Relaxed surfaces of Hf3NiGe3 (C2/m)

Miller indices refer to the conventional cell with roughly a = 9.9 Å, b = 3.9 Å, c = 13.2 Å, beta = 109.8°. A slab's termination, or an adsorbate's site, needn't be the most stable one. Unless it was free, the lattice is the bulk crystal's, which may come from another functional.

A (20-1) slab (18 Ge, 18 Hf and 6 Ni atoms), relaxed in r2SCAN:
42
Lattice="3.8694 0 0 1.9347 12.3612 0 0 0 28.9863" pbc="T T F"
Ni 1.936 7.436 7.926
Ge 1.935 11.141 7.86
Ge 3.87 2.493 8.036
Ge 3.87 6.261 8.135
Hf 3.87 9.334 8.363
Hf 1.935 0.652 8.508
Hf 1.934 4.269 8.729
Hf 1.935 7.327 10.352
Hf 1.935 11.076 10.628
Ge 3.87 5.299 10.665
Hf 3.869 2.461 10.805
Ge 3.87 9.098 11.066
Ge 1.935 0.568 11.173
Ni 1.935 4.417 11.58
Ni 3.869 7.143 12.431
Ge 3.87 10.998 12.894
Ge 1.935 2.477 12.985
Ge 1.935 6.219 13.271
Hf 1.935 9.066 13.275
Hf 3.87 0.543 13.435
Hf 3.869 4.216 13.723
Hf 3.87 7.143 15.263
Hf 3.869 10.816 15.551
Hf 1.934 2.293 15.711
Ge 1.935 5.14 15.715
Ge 1.935 8.881 16.002
Ge 3.869 0.361 16.093
Ni 3.87 4.216 16.556
Ni 1.935 6.941 17.406
Ge 1.934 10.79 17.813
Ge 3.869 2.261 17.92
Hf 3.87 8.898 18.181
Ge 3.869 6.06 18.321
Hf 1.934 0.283 18.358
Hf 1.934 4.031 18.635
Hf 1.935 7.09 20.257
Hf 1.934 10.707 20.479
Hf 3.868 2.025 20.623
Ge 3.868 5.098 20.851
Ge 3.869 8.866 20.95
Ge 1.935 0.218 21.126
Ni 1.934 3.923 21.061

A (20-1) slab (18 Ge, 18 Hf and 6 Ni atoms), relaxed in r2SCAN:
42
Lattice="3.8694 0 0 1.9347 12.3612 0 0 0 28.2302" pbc="T T F"
Ge 1.934 1.028 7.717
Ge 3.869 5.644 7.763
Hf 1.934 7.566 7.769
Hf 1.934 11.485 7.948
Ge 3.869 9.489 7.957
Hf 3.869 2.874 8.108
Ni 1.934 4.864 8.812
Ni 3.869 7.568 9.587
Ge 3.87 11.41 10.01
Ge 1.935 2.823 10.123
Hf 1.935 9.479 10.428
Hf 3.869 0.91 10.54
Ge 1.934 6.652 10.501
Hf 3.869 4.625 10.821
Hf 3.869 7.547 12.436
Hf 3.869 11.208 12.698
Hf 1.935 2.691 12.883
Ge 1.935 5.515 12.87
Ge 3.869 0.756 13.232
Ge 1.934 9.294 13.168
Ni 3.87 4.611 13.697
Ni 1.934 7.35 14.533
Ge 1.935 11.204 14.998
Ge 3.87 2.666 15.062
Hf 3.869 9.27 15.347
Ge 3.869 6.445 15.36
Hf 1.935 0.752 15.532
Hf 1.935 4.413 15.794
Hf 1.935 7.335 17.41
Ge 3.87 5.309 17.729
Hf 1.935 11.05 17.69
Hf 3.87 2.481 17.802
Ge 3.869 9.138 18.107
Ge 1.935 0.55 18.22
Ni 1.935 4.392 18.643
Ni 3.87 7.097 19.418
Hf 1.935 9.087 20.122
Hf 3.87 0.475 20.282
Ge 1.935 2.472 20.273
Hf 3.87 4.394 20.461
Ge 1.935 6.317 20.467
Ge 3.87 10.932 20.514

A (113) slab (30 Ge, 30 Hf and 10 Ni atoms), relaxed in r2SCAN:
70
Lattice="5.3029 0 0 0.1054 17.5203 0 0 0 26.5064" pbc="T T F"
Ge 1.276 3.676 7.366
Ge 2.645 8.808 7.507
Ge 3.99 13.958 7.642
Ni 5.237 1.827 7.908
Hf 2.536 6.136 7.878
Hf 3.775 11.334 8.123
Hf 5.152 16.521 8.159
Ge 1.03 10.654 8.285
Ni 5.179 5.515 8.378
Ge 3.726 3.661 8.541
Hf 5.146 8.165 8.456
Ge 2.474 15.89 8.546
Hf 2.532 1.152 8.568
Hf 1.182 13.405 8.661
Ge 5.28 1.021 10.003
Ge 1.256 6.296 10.17
Hf 1.185 3.582 10.269
Hf 2.429 8.81 10.384
Ni 3.811 16.855 10.434
Ge 2.601 11.54 10.463
Hf 3.849 14.037 10.529
Ni 3.834 2.836 10.827
Hf 3.824 5.622 10.798
Ge 4.918 8.164 11.14
Hf 5.158 10.907 11.086
Hf 1.207 16.075 11.068
Ge 2.3 1.133 11.336
Ge 1.071 13.394 11.372
Ge 5.142 3.745 12.625
Ge 3.981 15.984 12.572
Hf 5.06 1.041 12.799
Hf 1.053 6.243 12.896
Ge 1.282 9.002 12.921
Ni 2.41 14.369 13.05
Hf 2.439 11.495 13.176
Hf 2.387 3.104 13.331
Ni 2.416 0.23 13.457
Ge 3.544 5.596 13.586
Hf 3.773 8.356 13.61
Hf 5.068 13.558 13.708
Ge 4.987 10.854 13.881
Ge 0.951 16.135 13.935
Ge 3.755 1.205 15.134
Ge 2.526 13.466 15.171
Hf 4.971 3.692 15.421
Ge 5.211 6.435 15.366
Hf 3.725 16.044 15.438
Hf 1.002 8.977 15.708
Ni 0.992 11.763 15.68
Hf 0.977 0.562 15.977
Ge 2.225 3.059 16.044
Hf 2.397 5.789 16.122
Ni 1.12 15.265 16.072
Hf 3.641 11.016 16.238
Ge 3.57 8.303 16.337
Ge 4.849 13.578 16.503
Hf 3.644 1.194 17.845
Hf 2.294 13.447 17.939
Ge 1.1 10.938 17.965
Ge 2.458 16.229 17.96
Hf 4.983 6.434 18.05
Ni 4.95 9.084 18.129
Ge 3.796 3.945 18.222
Hf 5.082 15.598 18.348
Hf 1.051 3.265 18.383
Hf 2.29 8.463 18.628
Ni 4.892 12.772 18.598
Ge 0.836 0.641 18.865
Ge 2.181 5.791 18.999
Ge 3.55 10.923 19.14

A (10-1) slab (18 Ge, 18 Hf and 6 Ni atoms), relaxed in r2SCAN:
42
Lattice="3.8694 0 0 0 13.4957 0 0 0 27.8853" pbc="T T F"
Ge 0 9.088 7.58
Hf 1.935 11.07 7.95
Hf 0 3.564 8.327
Ge 1.935 5.546 8.286
Ni 0 6.793 8.352
Ge 0 12.949 8.392
Hf 1.935 1.136 9.329
Hf 1.935 8.258 9.507
Ge 0 10.288 9.86
Ge 1.935 3.798 10.356
Hf 0 5.787 10.736
Ni 0 2.637 10.835
Hf 1.935 11.879 10.989
Ge 0 0.309 11.28
Ge 1.935 7.177 12.027
Hf 0 9.122 12.312
Ni 1.935 4.891 12.62
Hf 1.935 1.677 12.659
Ge 0 3.723 13.04
Ge 1.935 10.726 13.442
Hf 0 12.66 13.801
Hf 0 6.372 14.084
Ge 1.935 8.305 14.444
Ge 0 1.813 14.846
Hf 1.935 3.858 15.226
Ni 1.935 0.645 15.265
Hf 0 9.91 15.574
Ge 1.935 11.855 15.858
Ge 0 5.227 16.605
Hf 1.935 7.153 16.896
Ni 0 2.899 17.05
Hf 0 13.244 17.149
Ge 1.935 1.738 17.53
Ge 0 8.743 18.025
Hf 1.935 10.773 18.378
Hf 1.935 4.4 18.556
Ge 0 6.082 19.493
Ni 0 12.238 19.533
Hf 0 1.972 19.559
Ge 1.935 13.486 19.6
Hf 1.935 7.962 19.936
Ge 0 9.944 20.306
